Relaxed structures from a DFT study of H at the Σ5 (210)[001] symmetric tilt grain boundary in fcc Cu

They can include metastable forms and reference structures, such as a clean host or a free molecule. Learned potentials proposed many of the starting structures, and made any amorphous part.

A periodic cell (Cu180H), relaxed in r2SCAN with the first 30 atoms held:
181
Lattice="10.727 0 0 3.5757 7.9954 0 0 0 24.6857" pbc="T T T"
Cu 2.682 3.903 0
Cu 6.257 3.903 0
Cu 9.833 3.903 0
Cu 4.47 7.901 0
Cu 8.045 7.901 0
Cu 11.621 7.901 0
Cu 4.47 2.358 1.133
Cu 8.045 2.358 1.133
Cu 11.621 2.358 1.133
Cu 6.257 6.355 1.133
Cu 9.833 6.355 1.133
Cu 13.409 6.355 1.133
Cu 2.682 0.771 1.672
Cu 6.257 0.771 1.672
Cu 9.833 0.771 1.672
Cu 4.47 4.769 1.672
Cu 8.045 4.769 1.672
Cu 11.621 4.769 1.672
Cu 2.682 0.771 23.013
Cu 6.257 0.771 23.013
Cu 9.833 0.771 23.013
Cu 4.47 4.769 23.013
Cu 8.045 4.769 23.013
Cu 11.621 4.769 23.013
Cu 4.47 2.358 23.553
Cu 8.045 2.358 23.553
Cu 11.621 2.358 23.553
Cu 6.257 6.355 23.553
Cu 9.833 6.355 23.553
Cu 13.409 6.355 23.553
Cu 2.682 3.202 2.561
Cu 6.258 3.203 2.561
Cu 9.833 3.203 2.561
Cu 4.469 7.201 2.56
Cu 8.045 7.2 2.56
Cu 11.621 7.2 2.561
Cu 0.893 1.563 3.402
Cu 4.469 1.563 3.401
Cu 8.046 1.563 3.401
Cu 2.682 5.561 3.4
Cu 6.256 5.561 3.401
Cu 9.832 5.561 3.401
Cu 4.469 3.977 4.153
Cu 8.043 3.978 4.153
Cu 11.62 3.977 4.154
Cu 6.257 7.976 4.153
Cu 9.833 7.975 4.154
Cu 13.407 7.975 4.155
Cu 2.681 2.378 4.965
Cu 6.257 2.377 4.964
Cu 9.832 2.377 4.965
Cu 4.47 6.376 4.964
Cu 8.043 6.376 4.963
Cu 11.621 6.374 4.964
Cu 0.892 0.77 5.779
Cu 4.471 0.773 5.778
Cu 8.042 0.77 5.78
Cu 2.683 4.77 5.776
Cu 6.256 4.769 5.777
Cu 9.829 4.768 5.774
Cu 4.471 3.171 6.553
Cu 8.042 3.169 6.553
Cu 11.619 3.171 6.553
Cu 6.257 7.171 6.553
Cu 9.831 7.166 6.551
Cu 13.407 7.168 6.555
Cu 2.684 1.564 7.366
Cu 6.257 1.565 7.372
Cu 9.827 1.561 7.369
Cu 4.472 5.564 7.366
Cu 8.042 5.563 7.362
Cu 11.617 5.559 7.364
Cu 2.684 3.964 8.172
Cu 6.258 3.961 8.178
Cu 9.826 3.964 8.171
Cu 4.469 7.958 8.181
Cu 8.048 7.96 8.173
Cu 11.613 7.955 8.179
Cu 4.468 2.386 8.935
Cu 8.046 2.38 8.938
Cu 11.617 2.369 8.915
Cu 6.262 6.372 8.93
Cu 9.825 6.378 8.934
Cu 13.408 6.373 8.93
Cu 2.693 0.741 9.76
Cu 6.254 0.743 9.774
Cu 9.818 0.727 9.77
Cu 4.47 4.744 9.774
Cu 8.044 4.741 9.772
Cu 11.616 4.781 9.759
Cu 4.486 7.171 10.648
Cu 2.708 3.188 10.673
Cu 6.257 3.177 10.666
Cu 9.802 3.181 10.673
Cu 8.033 7.184 10.657
Cu 11.612 7.174 10.676
H 11.618 3.256 10.902
Cu 0.894 1.53 11.208
Cu 4.47 1.589 11.209
Cu 8.038 1.582 11.209
Cu 2.699 5.617 11.214
Cu 6.262 5.584 11.208
Cu 9.805 5.612 11.217
Cu 2.682 0.049 12.344
Cu 6.245 0.059 12.345
Cu 9.838 0.054 12.344
Cu 4.471 4.055 12.348
Cu 8.039 4.047 12.35
Cu 11.618 4.132 12.417
Cu 0.893 1.61 13.488
Cu 4.462 1.617 13.476
Cu 8.046 1.61 13.476
Cu 2.694 5.616 13.484
Cu 6.256 5.608 13.475
Cu 9.814 5.614 13.485
Cu 2.683 3.204 14.034
Cu 6.255 3.196 14.022
Cu 9.826 3.2 14.034
Cu 4.474 7.199 14.027
Cu 8.036 7.201 14.026
Cu 11.617 7.192 14.011
Cu 2.682 0.769 14.914
Cu 6.254 0.762 14.903
Cu 9.829 0.761 14.909
Cu 4.475 4.765 14.915
Cu 8.036 4.763 14.916
Cu 11.618 4.771 14.915
Cu 8.041 2.401 15.749
Cu 4.47 2.403 15.75
Cu 11.617 2.407 15.752
Cu 6.255 6.403 15.751
Cu 9.826 6.403 15.755
Cu 13.409 6.403 15.754
Cu 2.682 3.985 16.507
Cu 6.256 3.982 16.508
Cu 9.828 3.985 16.508
Cu 4.469 7.983 16.506
Cu 8.044 7.982 16.507
Cu 11.617 7.978 16.501
Cu 2.681 1.586 17.316
Cu 6.257 1.581 17.314
Cu 9.83 1.583 17.313
Cu 4.47 5.582 17.318
Cu 8.042 5.582 17.318
Cu 11.619 5.582 17.316
Cu 4.469 3.187 18.131
Cu 8.043 3.187 18.13
Cu 11.619 3.189 18.13
Cu 6.256 7.186 18.131
Cu 9.832 7.185 18.133
Cu 13.407 7.186 18.131
Cu 0.892 0.785 18.905
Cu 4.469 0.785 18.906
Cu 8.044 0.783 18.903
Cu 2.681 4.782 18.906
Cu 6.256 4.782 18.907
Cu 9.831 4.782 18.907
Cu 2.681 2.389 19.72
Cu 6.257 2.388 19.719
Cu 9.832 2.388 19.719
Cu 4.469 6.387 19.721
Cu 8.044 6.386 19.722
Cu 11.62 6.385 19.72
Cu 4.47 3.986 20.531
Cu 8.044 3.986 20.531
Cu 11.62 3.986 20.53
Cu 6.257 7.985 20.531
Cu 9.833 7.984 20.532
Cu 13.408 7.984 20.531
Cu 0.894 1.568 21.284
Cu 4.47 1.568 21.283
Cu 8.045 1.567 21.283
Cu 2.682 5.565 21.284
Cu 6.257 5.565 21.284
Cu 9.833 5.565 21.284
Cu 2.682 3.206 22.125
Cu 6.258 3.205 22.124
Cu 9.833 3.206 22.125
Cu 4.47 7.204 22.125
Cu 8.045 7.204 22.125
Cu 11.621 7.203 22.125

A periodic cell (Cu180H), relaxed in r2SCAN with the first 30 atoms held:
181
Lattice="10.727 0 0 3.5757 7.9954 0 0 0 24.6857" pbc="T T T"
Cu 2.682 3.903 0
Cu 6.257 3.903 0
Cu 9.833 3.903 0
Cu 4.47 7.901 0
Cu 8.045 7.901 0
Cu 11.621 7.901 0
Cu 4.47 2.358 1.133
Cu 8.045 2.358 1.133
Cu 11.621 2.358 1.133
Cu 6.257 6.355 1.133
Cu 9.833 6.355 1.133
Cu 13.409 6.355 1.133
Cu 2.682 0.771 1.672
Cu 6.257 0.771 1.672
Cu 9.833 0.771 1.672
Cu 4.47 4.769 1.672
Cu 8.045 4.769 1.672
Cu 11.621 4.769 1.672
Cu 2.682 0.771 23.013
Cu 6.257 0.771 23.013
Cu 9.833 0.771 23.013
Cu 4.47 4.769 23.013
Cu 8.045 4.769 23.013
Cu 11.621 4.769 23.013
Cu 4.47 2.358 23.553
Cu 8.045 2.358 23.553
Cu 11.621 2.358 23.553
Cu 6.257 6.355 23.553
Cu 9.833 6.355 23.553
Cu 13.409 6.355 23.553
Cu 2.682 3.204 2.559
Cu 6.257 3.205 2.56
Cu 9.833 3.203 2.563
Cu 4.47 7.203 2.561
Cu 8.046 7.201 2.562
Cu 11.62 7.202 2.562
Cu 0.894 1.565 3.403
Cu 4.469 1.564 3.4
Cu 8.044 1.564 3.403
Cu 2.682 5.564 3.401
Cu 6.255 5.563 3.401
Cu 9.833 5.562 3.402
Cu 4.468 3.982 4.153
Cu 8.043 3.981 4.151
Cu 11.621 3.982 4.152
Cu 6.257 7.98 4.156
Cu 9.832 7.978 4.157
Cu 13.407 7.978 4.156
Cu 2.684 2.383 4.962
Cu 6.253 2.382 4.962
Cu 9.832 2.383 4.968
Cu 4.468 6.383 4.965
Cu 8.043 6.378 4.964
Cu 11.62 6.379 4.968
Cu 0.894 0.776 5.783
Cu 4.468 0.776 5.78
Cu 8.041 0.775 5.784
Cu 2.684 4.779 5.778
Cu 6.253 4.777 5.776
Cu 9.831 4.771 5.778
Cu 8.033 3.179 6.547
Cu 11.63 3.18 6.547
Cu 4.469 3.178 6.554
Cu 6.259 7.173 6.555
Cu 9.828 7.17 6.555
Cu 13.407 7.175 6.561
Cu 2.683 1.576 7.367
Cu 6.252 1.571 7.369
Cu 9.831 1.563 7.357
Cu 4.471 5.57 7.369
Cu 8.04 5.569 7.372
Cu 11.62 5.568 7.373
Cu 2.684 3.982 8.181
Cu 6.253 3.978 8.179
Cu 9.831 3.999 8.173
Cu 4.479 7.964 8.18
Cu 8.042 7.971 8.179
Cu 11.608 7.959 8.184
Cu 4.468 2.397 8.937
Cu 8.003 2.392 8.944
Cu 11.659 2.399 8.944
Cu 6.258 6.391 8.94
Cu 9.824 6.388 8.941
Cu 13.41 6.395 8.937
H 9.832 2.393 9.052
Cu 9.831 0.723 9.818
Cu 2.688 0.759 9.776
Cu 6.245 0.752 9.779
Cu 4.469 4.763 9.778
Cu 8.034 4.763 9.79
Cu 11.626 4.771 9.792
Cu 2.688 3.207 10.666
Cu 6.247 3.198 10.667
Cu 4.48 7.197 10.668
Cu 8.038 7.194 10.667
Cu 11.611 7.192 10.676
Cu 9.831 3.198 10.757
Cu 0.928 1.603 11.227
Cu 4.464 1.609 11.216
Cu 8.008 1.599 11.227
Cu 2.691 5.621 11.216
Cu 6.25 5.608 11.219
Cu 9.825 5.611 11.215
Cu 4.467 4.054 12.346
Cu 11.635 4.065 12.349
Cu 2.689 0.048 12.355
Cu 6.242 0.047 12.354
Cu 9.833 0.068 12.35
Cu 8.027 4.06 12.351
Cu 0.892 1.607 13.488
Cu 4.467 1.603 13.482
Cu 8.043 1.606 13.488
Cu 2.682 5.603 13.482
Cu 6.252 5.601 13.485
Cu 9.831 5.603 13.481
Cu 2.682 3.192 14.025
Cu 6.251 3.191 14.025
Cu 9.831 3.194 14.014
Cu 4.467 7.191 14.022
Cu 8.041 7.186 14.031
Cu 11.619 7.189 14.019
Cu 2.68 0.758 14.913
Cu 6.254 0.757 14.912
Cu 9.831 0.758 14.913
Cu 4.467 4.757 14.915
Cu 8.043 4.755 14.911
Cu 11.619 4.757 14.911
Cu 4.467 2.397 15.753
Cu 8.043 2.399 15.754
Cu 11.618 2.399 15.754
Cu 6.254 6.395 15.755
Cu 9.832 6.394 15.752
Cu 13.406 6.395 15.752
Cu 2.679 3.978 16.506
Cu 6.255 3.977 16.506
Cu 9.831 3.977 16.503
Cu 4.467 7.976 16.506
Cu 8.043 7.975 16.506
Cu 11.618 7.975 16.504
Cu 2.68 1.578 17.317
Cu 6.256 1.578 17.317
Cu 9.831 1.579 17.317
Cu 4.467 5.576 17.318
Cu 8.044 5.576 17.317
Cu 11.619 5.576 17.316
Cu 4.468 3.183 18.131
Cu 8.044 3.183 18.131
Cu 11.619 3.183 18.131
Cu 6.256 7.181 18.131
Cu 9.831 7.18 18.131
Cu 13.407 7.181 18.13
Cu 0.893 0.781 18.906
Cu 4.468 0.781 18.906
Cu 8.044 0.78 18.906
Cu 2.68 4.778 18.907
Cu 6.256 4.779 18.906
Cu 9.832 4.778 18.905
Cu 2.681 2.385 19.72
Cu 6.256 2.386 19.72
Cu 9.832 2.385 19.721
Cu 4.468 6.383 19.72
Cu 8.044 6.383 19.72
Cu 11.62 6.383 19.72
Cu 4.469 3.984 20.531
Cu 8.045 3.984 20.531
Cu 11.62 3.984 20.531
Cu 6.257 7.982 20.531
Cu 9.833 7.981 20.531
Cu 13.408 7.982 20.531
Cu 0.894 1.566 21.284
Cu 4.47 1.566 21.284
Cu 8.045 1.566 21.284
Cu 2.682 5.564 21.284
Cu 6.257 5.564 21.284
Cu 9.833 5.563 21.283
Cu 2.682 3.205 22.124
Cu 6.258 3.205 22.124
Cu 9.833 3.205 22.125
Cu 4.47 7.203 22.125
Cu 8.045 7.203 22.125
Cu 11.621 7.203 22.125

A periodic cell (Cu179H), relaxed in r2SCAN with the first 30 atoms held:
180
Lattice="10.727 0 0 3.5757 7.9954 0 0 0 24.6857" pbc="T T T"
Cu 2.682 3.903 0
Cu 6.257 3.903 0
Cu 9.833 3.903 0
Cu 4.47 7.901 0
Cu 8.045 7.901 0
Cu 11.621 7.901 0
Cu 4.47 2.358 1.133
Cu 8.045 2.358 1.133
Cu 11.621 2.358 1.133
Cu 6.257 6.355 1.133
Cu 9.833 6.355 1.133
Cu 13.409 6.355 1.133
Cu 2.682 0.771 1.672
Cu 6.257 0.771 1.672
Cu 9.833 0.771 1.672
Cu 4.47 4.769 1.672
Cu 8.045 4.769 1.672
Cu 11.621 4.769 1.672
Cu 2.682 0.771 23.013
Cu 6.257 0.771 23.013
Cu 9.833 0.771 23.013
Cu 4.47 4.769 23.013
Cu 8.045 4.769 23.013
Cu 11.621 4.769 23.013
Cu 4.47 2.358 23.553
Cu 8.045 2.358 23.553
Cu 11.621 2.358 23.553
Cu 6.257 6.355 23.553
Cu 9.833 6.355 23.553
Cu 13.409 6.355 23.553
Cu 2.681 3.2 2.571
Cu 6.258 3.202 2.571
Cu 9.833 3.202 2.571
Cu 4.47 7.199 2.568
Cu 8.045 7.199 2.569
Cu 11.62 7.201 2.565
Cu 0.892 1.564 3.407
Cu 4.467 1.564 3.411
Cu 8.046 1.565 3.412
Cu 2.68 5.56 3.41
Cu 6.258 5.557 3.412
Cu 9.832 5.56 3.412
Cu 4.467 3.974 4.171
Cu 8.047 3.976 4.174
Cu 11.619 3.978 4.173
Cu 6.256 7.974 4.163
Cu 9.831 7.98 4.167
Cu 13.408 7.976 4.163
Cu 2.675 2.375 4.987
Cu 6.257 2.377 4.986
Cu 9.837 2.378 4.988
Cu 4.469 6.37 4.977
Cu 8.043 6.374 4.982
Cu 11.62 6.381 4.974
Cu 0.893 0.768 5.79
Cu 4.461 0.775 5.798
Cu 8.05 0.778 5.801
Cu 2.677 4.767 5.799
Cu 6.257 4.762 5.803
Cu 9.834 4.772 5.807
Cu 4.456 3.168 6.581
Cu 8.055 3.171 6.587
Cu 11.62 3.171 6.592
Cu 6.248 7.163 6.57
Cu 9.83 7.179 6.568
Cu 13.416 7.171 6.566
Cu 2.658 1.563 7.405
Cu 6.253 1.574 7.396
Cu 9.855 1.561 7.408
Cu 4.461 5.55 7.391
Cu 8.042 5.558 7.397
Cu 11.625 5.578 7.379
Cu 2.657 3.956 8.23
Cu 6.253 3.956 8.216
Cu 9.855 3.955 8.229
Cu 4.472 7.958 8.217
Cu 8.023 7.968 8.191
Cu 11.633 7.972 8.197
Cu 9.827 6.391 8.934
Cu 4.428 2.383 8.961
Cu 8.082 2.381 8.962
Cu 11.619 2.351 9.029
Cu 6.239 6.375 8.953
Cu 13.425 6.396 8.951
Cu 2.631 0.747 9.833
Cu 9.879 0.744 9.84
Cu 6.252 0.756 9.774
Cu 4.437 4.716 9.808
Cu 8.068 4.708 9.803
Cu 11.621 4.779 9.771
Cu 8.043 7.172 10.629
Cu 6.251 3.173 10.678
Cu 11.604 7.179 10.654
Cu 2.556 3.114 10.817
Cu 9.958 3.103 10.818
Cu 4.479 7.236 10.769
Cu 4.458 1.589 11.2
Cu 8.045 1.593 11.202
Cu 2.691 5.611 11.208
Cu 6.254 5.58 11.2
Cu 9.817 5.596 11.206
H 11.623 2.744 11.578
Cu 2.782 0.001 12.318
Cu 9.747 0.022 12.32
Cu 6.239 0.07 12.337
Cu 4.465 4.061 12.344
Cu 8.045 4.053 12.341
Cu 11.616 4.245 12.407
Cu 0.902 1.658 12.961
Cu 4.465 1.642 13.46
Cu 8.041 1.636 13.462
Cu 6.267 5.623 13.466
Cu 2.699 5.658 13.477
Cu 9.801 5.657 13.478
Cu 4.486 7.264 13.896
Cu 2.663 3.228 13.976
Cu 6.254 3.221 14.017
Cu 9.848 3.22 13.973
Cu 11.606 7.221 14.025
Cu 8.036 7.229 14.053
Cu 2.612 0.814 14.798
Cu 9.903 0.802 14.787
Cu 6.252 0.797 14.894
Cu 4.469 4.8 14.893
Cu 8.043 4.783 14.904
Cu 11.617 4.82 14.903
Cu 11.617 2.413 15.588
Cu 4.448 2.433 15.722
Cu 8.062 2.425 15.723
Cu 6.24 6.437 15.727
Cu 13.426 6.45 15.732
Cu 9.824 6.44 15.754
Cu 0.897 0.013 16.464
Cu 4.438 0.028 16.476
Cu 8.068 0.025 16.465
Cu 2.666 4.009 16.466
Cu 6.254 4.004 16.487
Cu 9.845 4.006 16.47
Cu 2.655 1.609 17.259
Cu 6.255 1.607 17.288
Cu 9.858 1.604 17.254
Cu 4.465 5.601 17.3
Cu 8.039 5.609 17.299
Cu 11.626 5.62 17.3
Cu 4.457 3.204 18.104
Cu 8.055 3.206 18.101
Cu 11.619 3.203 18.07
Cu 6.25 7.206 18.113
Cu 9.831 7.22 18.111
Cu 13.414 7.211 18.114
Cu 0.894 0.802 18.884
Cu 4.458 0.807 18.881
Cu 8.054 0.807 18.876
Cu 2.677 4.799 18.885
Cu 6.256 4.795 18.889
Cu 9.837 4.803 18.881
Cu 2.673 2.401 19.692
Cu 6.257 2.402 19.697
Cu 9.84 2.402 19.69
Cu 4.468 6.398 19.709
Cu 8.046 6.403 19.704
Cu 11.62 6.408 19.706
Cu 2.68 0 20.52
Cu 6.257 0.005 20.517
Cu 9.834 0.002 20.52
Cu 4.466 3.994 20.516
Cu 8.049 3.996 20.513
Cu 11.62 3.996 20.504
Cu 0.894 1.577 21.274
Cu 4.467 1.577 21.272
Cu 8.048 1.578 21.27
Cu 2.679 5.572 21.275
Cu 6.259 5.572 21.274
Cu 9.835 5.575 21.273
Cu 2.679 3.209 22.114
Cu 6.258 3.208 22.114
Cu 9.835 3.21 22.113
Cu 4.469 7.208 22.119
Cu 8.046 7.208 22.117
Cu 11.62 7.21 22.119

A slab (Cu180H), relaxed in r2SCAN with the first 30 atoms held:
181
Lattice="10.727 0 0 3.5757 7.9954 0 0 0 36.25" pbc="T T F"
Cu 2.678 0.809 16.051
Cu 6.254 0.809 16.051
Cu 9.829 0.809 16.051
Cu 4.466 4.806 16.051
Cu 8.042 4.806 16.051
Cu 11.617 4.806 16.051
Cu 4.466 2.399 16.594
Cu 8.042 2.399 16.594
Cu 11.617 2.399 16.594
Cu 6.254 6.396 16.594
Cu 9.829 6.396 16.594
Cu 13.405 6.396 16.594
Cu 2.678 3.949 17.728
Cu 6.254 3.949 17.728
Cu 9.829 3.949 17.728
Cu 4.466 7.947 17.728
Cu 8.042 7.947 17.728
Cu 11.617 7.947 17.728
Cu 4.466 2.401 18.861
Cu 8.042 2.401 18.861
Cu 11.617 2.401 18.861
Cu 6.254 6.399 18.861
Cu 9.829 6.399 18.861
Cu 13.405 6.399 18.861
Cu 2.678 0.811 19.405
Cu 6.254 0.811 19.405
Cu 9.829 0.811 19.405
Cu 4.466 4.809 19.405
Cu 8.042 4.809 19.405
Cu 11.617 4.809 19.405
Cu 0.887 1.622 6.489
Cu 4.462 1.622 6.49
Cu 8.039 1.622 6.489
Cu 2.675 5.619 6.49
Cu 6.251 5.62 6.489
Cu 9.826 5.62 6.488
Cu 2.674 3.204 7.163
Cu 6.251 3.204 7.163
Cu 9.826 3.204 7.162
Cu 4.463 7.201 7.163
Cu 8.038 7.201 7.162
Cu 11.614 7.201 7.163
Cu 2.675 0.788 7.912
Cu 6.251 0.788 7.911
Cu 9.826 0.788 7.912
Cu 4.463 4.786 7.912
Cu 8.039 4.785 7.91
Cu 11.614 4.785 7.911
Cu 4.463 2.422 8.767
Cu 8.039 2.422 8.766
Cu 11.614 2.422 8.767
Cu 6.251 6.419 8.766
Cu 9.826 6.419 8.766
Cu 13.402 6.419 8.767
Cu 0.888 0.017 9.56
Cu 4.463 0.017 9.559
Cu 8.039 0.017 9.56
Cu 2.675 4.015 9.56
Cu 6.252 4.015 9.559
Cu 9.827 4.015 9.559
Cu 6.252 1.606 10.35
Cu 8.04 5.604 10.349
Cu 11.615 5.604 10.349
Cu 2.676 1.607 10.35
Cu 9.828 1.606 10.35
Cu 4.465 5.604 10.35
Cu 4.465 3.206 11.157
Cu 8.04 3.206 11.158
Cu 11.616 3.206 11.158
Cu 6.253 7.204 11.157
Cu 9.828 7.203 11.157
Cu 13.404 7.203 11.158
Cu 0.889 0.811 11.952
Cu 4.465 0.811 11.951
Cu 8.04 0.811 11.952
Cu 2.677 4.809 11.952
Cu 6.253 4.809 11.952
Cu 9.828 4.809 11.952
Cu 2.677 2.417 12.757
Cu 6.253 2.417 12.757
Cu 9.828 2.416 12.756
Cu 4.465 6.414 12.757
Cu 8.04 6.414 12.755
Cu 11.616 6.414 12.756
Cu 2.677 0.017 13.564
Cu 6.252 0.017 13.564
Cu 9.828 0.017 13.564
Cu 4.465 4.015 13.564
Cu 8.04 4.015 13.564
Cu 11.616 4.015 13.564
Cu 0.889 1.601 14.327
Cu 4.465 1.602 14.326
Cu 8.041 1.601 14.327
Cu 2.677 5.599 14.327
Cu 6.253 5.599 14.327
Cu 9.828 5.599 14.327
Cu 2.678 3.24 15.162
Cu 6.254 3.24 15.162
Cu 9.829 3.24 15.161
Cu 4.466 7.238 15.163
Cu 8.041 7.238 15.161
Cu 11.617 7.238 15.162
Cu 2.678 3.24 20.295
Cu 6.254 3.24 20.295
Cu 9.829 3.241 20.292
Cu 4.466 7.239 20.295
Cu 8.042 7.239 20.291
Cu 11.617 7.239 20.293
Cu 0.889 1.601 21.132
Cu 4.466 1.602 21.133
Cu 8.04 1.601 21.131
Cu 2.677 5.599 21.131
Cu 6.253 5.599 21.131
Cu 9.829 5.599 21.134
Cu 2.678 0.019 21.885
Cu 6.251 0.017 21.891
Cu 9.828 0.019 21.887
Cu 4.465 4.015 21.885
Cu 8.04 4.015 21.888
Cu 11.615 4.016 21.887
Cu 2.675 2.417 22.703
Cu 6.254 2.417 22.704
Cu 9.827 2.417 22.7
Cu 4.464 6.415 22.701
Cu 8.04 6.417 22.698
Cu 11.615 6.416 22.699
Cu 0.889 0.811 23.507
Cu 4.464 0.812 23.511
Cu 8.037 0.811 23.507
Cu 2.677 4.807 23.505
Cu 6.251 4.808 23.506
Cu 9.826 4.807 23.511
Cu 4.464 3.207 24.289
Cu 8.04 3.21 24.297
Cu 11.614 3.212 24.295
Cu 6.251 7.209 24.289
Cu 9.827 7.204 24.3
Cu 13.403 7.209 24.291
Cu 2.676 1.611 25.108
Cu 6.25 1.609 25.11
Cu 9.827 1.609 25.101
Cu 4.464 5.604 25.102
Cu 8.036 5.607 25.095
Cu 11.617 5.608 25.096
Cu 0.889 0.007 25.903
Cu 4.462 0.004 25.899
Cu 8.037 0.005 25.903
Cu 2.681 4.001 25.9
Cu 6.245 4 25.902
Cu 9.826 4.005 25.912
Cu 4.461 2.421 26.707
Cu 8.034 2.418 26.703
Cu 11.617 2.419 26.701
Cu 6.247 6.415 26.691
Cu 9.823 6.406 26.714
Cu 13.406 6.417 26.691
Cu 2.679 0.819 27.489
Cu 6.242 0.822 27.487
Cu 9.827 0.812 27.486
Cu 4.462 4.812 27.488
Cu 8.026 4.82 27.471
Cu 11.623 4.821 27.47
Cu 9.828 3.167 28.319
Cu 4.466 7.167 28.346
Cu 8.038 7.184 28.339
Cu 11.606 7.179 28.34
Cu 2.65 3.193 28.367
Cu 6.269 3.188 28.374
Cu 0.894 1.581 29.082
Cu 4.451 1.613 29.09
Cu 8.038 1.588 29.079
Cu 2.661 5.593 29.085
Cu 6.263 5.591 29.087
Cu 9.823 5.626 29.125
Cu 2.68 0.01 29.767
Cu 6.242 0.048 29.768
Cu 9.825 0.007 29.761
Cu 4.458 4.028 29.767
Cu 8.083 4.026 29.785
Cu 11.568 4.028 29.785
H 9.825 4.304 30.208

A slab (Cu179H), relaxed in r2SCAN with the first 30 atoms held:
180
Lattice="10.727 0 0 3.5757 7.9954 0 0 0 36.25" pbc="T T F"
Cu 2.678 0.809 16.051
Cu 6.254 0.809 16.051
Cu 9.829 0.809 16.051
Cu 4.466 4.806 16.051
Cu 8.042 4.806 16.051
Cu 11.617 4.806 16.051
Cu 4.466 2.399 16.594
Cu 8.042 2.399 16.594
Cu 11.617 2.399 16.594
Cu 6.254 6.396 16.594
Cu 9.829 6.396 16.594
Cu 13.405 6.396 16.594
Cu 2.678 3.949 17.728
Cu 6.254 3.949 17.728
Cu 9.829 3.949 17.728
Cu 4.466 7.947 17.728
Cu 8.042 7.947 17.728
Cu 11.617 7.947 17.728
Cu 4.466 2.401 18.861
Cu 8.042 2.401 18.861
Cu 11.617 2.401 18.861
Cu 6.254 6.399 18.861
Cu 9.829 6.399 18.861
Cu 13.405 6.399 18.861
Cu 2.678 0.811 19.405
Cu 6.254 0.811 19.405
Cu 9.829 0.811 19.405
Cu 4.466 4.809 19.405
Cu 8.042 4.809 19.405
Cu 11.617 4.809 19.405
Cu 0.887 1.617 6.49
Cu 4.463 1.617 6.49
Cu 8.039 1.616 6.49
Cu 2.675 5.614 6.49
Cu 6.251 5.614 6.489
Cu 9.826 5.614 6.489
Cu 2.675 3.198 7.164
Cu 6.251 3.198 7.163
Cu 9.826 3.198 7.164
Cu 4.463 7.196 7.163
Cu 8.039 7.196 7.162
Cu 11.614 7.196 7.163
Cu 2.675 0.783 7.912
Cu 6.251 0.783 7.912
Cu 9.826 0.782 7.912
Cu 4.463 4.78 7.912
Cu 8.039 4.78 7.912
Cu 11.614 4.78 7.912
Cu 4.464 2.417 8.767
Cu 8.039 2.417 8.767
Cu 11.614 2.417 8.768
Cu 6.251 6.415 8.766
Cu 9.827 6.414 8.766
Cu 13.402 6.414 8.767
Cu 0.888 0.013 9.56
Cu 4.464 0.013 9.559
Cu 8.039 0.013 9.56
Cu 2.676 4.01 9.56
Cu 6.252 4.011 9.56
Cu 9.827 4.01 9.56
Cu 11.615 5.6 10.35
Cu 2.677 1.602 10.35
Cu 6.253 1.602 10.351
Cu 9.828 1.602 10.35
Cu 4.465 5.6 10.351
Cu 8.04 5.6 10.35
Cu 4.465 3.202 11.157
Cu 8.041 3.202 11.159
Cu 11.616 3.202 11.158
Cu 6.253 7.199 11.157
Cu 9.828 7.199 11.157
Cu 13.404 7.2 11.157
Cu 0.889 0.808 11.952
Cu 4.465 0.808 11.951
Cu 8.04 0.808 11.952
Cu 2.677 4.806 11.952
Cu 6.253 4.805 11.952
Cu 9.828 4.805 11.953
Cu 2.677 2.414 12.757
Cu 6.252 2.414 12.757
Cu 9.829 2.414 12.757
Cu 4.465 6.412 12.757
Cu 8.041 6.412 12.757
Cu 11.616 6.411 12.756
Cu 2.677 0.015 13.564
Cu 6.253 0.015 13.564
Cu 9.829 0.015 13.564
Cu 4.465 4.012 13.564
Cu 8.041 4.013 13.565
Cu 11.616 4.013 13.564
Cu 0.89 1.6 14.327
Cu 4.465 1.6 14.326
Cu 8.041 1.6 14.327
Cu 2.677 5.597 14.327
Cu 6.253 5.597 14.327
Cu 9.829 5.598 14.327
Cu 2.678 3.24 15.161
Cu 6.254 3.24 15.162
Cu 9.83 3.24 15.162
Cu 4.466 7.238 15.163
Cu 8.042 7.238 15.162
Cu 11.617 7.237 15.162
Cu 2.678 3.24 20.293
Cu 6.254 3.243 20.292
Cu 9.829 3.242 20.292
Cu 4.465 7.236 20.295
Cu 8.043 7.24 20.293
Cu 11.615 7.239 20.293
Cu 0.888 1.6 21.13
Cu 4.466 1.603 21.134
Cu 8.04 1.604 21.132
Cu 2.676 5.599 21.133
Cu 6.254 5.6 21.134
Cu 9.831 5.598 21.136
Cu 2.677 0.018 21.883
Cu 6.253 0.02 21.888
Cu 9.825 0.017 21.884
Cu 4.462 4.016 21.886
Cu 8.042 4.017 21.888
Cu 11.615 4.014 21.889
Cu 2.673 2.416 22.702
Cu 6.253 2.421 22.701
Cu 9.828 2.418 22.698
Cu 4.462 6.415 22.705
Cu 8.044 6.416 22.698
Cu 11.615 6.415 22.703
Cu 0.886 0.809 23.502
Cu 4.462 0.811 23.509
Cu 8.041 0.814 23.505
Cu 2.67 4.806 23.508
Cu 6.251 4.808 23.506
Cu 9.832 4.805 23.519
Cu 4.459 3.211 24.291
Cu 8.046 3.212 24.294
Cu 11.61 3.209 24.301
Cu 6.256 7.208 24.283
Cu 9.831 7.211 24.292
Cu 13.4 7.209 24.292
Cu 2.663 1.605 25.103
Cu 6.253 1.612 25.098
Cu 9.83 1.611 25.098
Cu 4.455 5.603 25.099
Cu 8.047 5.608 25.093
Cu 11.612 5.601 25.111
Cu 0.884 0.004 25.895
Cu 4.474 0.005 25.907
Cu 8.04 0.012 25.898
Cu 2.66 4 25.907
Cu 6.252 4.005 25.895
Cu 9.831 3.996 25.942
Cu 4.454 2.412 26.679
Cu 8.047 2.42 26.698
Cu 11.602 2.427 26.724
Cu 6.247 6.418 26.673
Cu 9.839 6.415 26.688
Cu 13.383 6.406 26.69
Cu 2.684 0.818 27.482
Cu 6.272 0.834 27.495
Cu 9.823 0.816 27.475
Cu 4.451 4.812 27.475
Cu 8.037 4.832 27.469
Cu 11.603 4.794 27.563
Cu 2.643 3.199 28.346
Cu 6.237 3.187 28.3
Cu 4.472 7.165 28.325
Cu 8.037 7.194 28.33
Cu 11.614 7.196 28.34
Cu 9.881 3.198 28.428
Cu 0.915 1.546 29.041
Cu 4.452 1.618 29.077
Cu 8.07 1.612 29.143
Cu 2.68 5.596 29.052
Cu 6.261 5.605 29.068
Cu 9.809 5.644 29.051
Cu 4.487 4.024 29.741
Cu 2.686 0.006 29.765
Cu 6.243 0.045 29.764
Cu 7.996 4.041 29.751
Cu 13.427 7.976 29.756
H 9.061 2.776 29.976
